Relaxed structures from a DFT study of gaseous CClBrI; name: bromochloroiodomethyl radical

They can include metastable forms and fragments. An ion may have rearranged or come apart. Learned potentials proposed many of the starting structures.

The neutral form of CClBrI (1 Br, 1 C, 1 Cl and 1 I atoms, doublet), relaxed in ωB97X-D3(BJ):
4
pbc="F F F"
C -0.1 -0.125 -0.11
Cl -0.416 0.825 -1.476
Br -1.319 -0.047 1.287
I 1.835 -0.653 0.3

The cation of CClBrI (1 Br, 1 C, 1 Cl and 1 I atoms, charge +1, singlet), relaxed in ωB97X-D3(BJ):
4
pbc="F F F"
C 0.047 0.015 0.051
Cl 1.579 0.431 0.475
Br -1.178 -0.248 1.349
I -0.447 -0.198 -1.876

The anion of CClBrI (1 Br, 1 C, 1 Cl and 1 I atoms, charge -1, singlet), relaxed in ωB97X-D3(BJ):
4
pbc="F F F"
C -0.237 -0.526 -0.292
Cl -0.378 0.891 -1.449
Br -1.28 0.081 1.34
I 1.895 -0.446 0.401
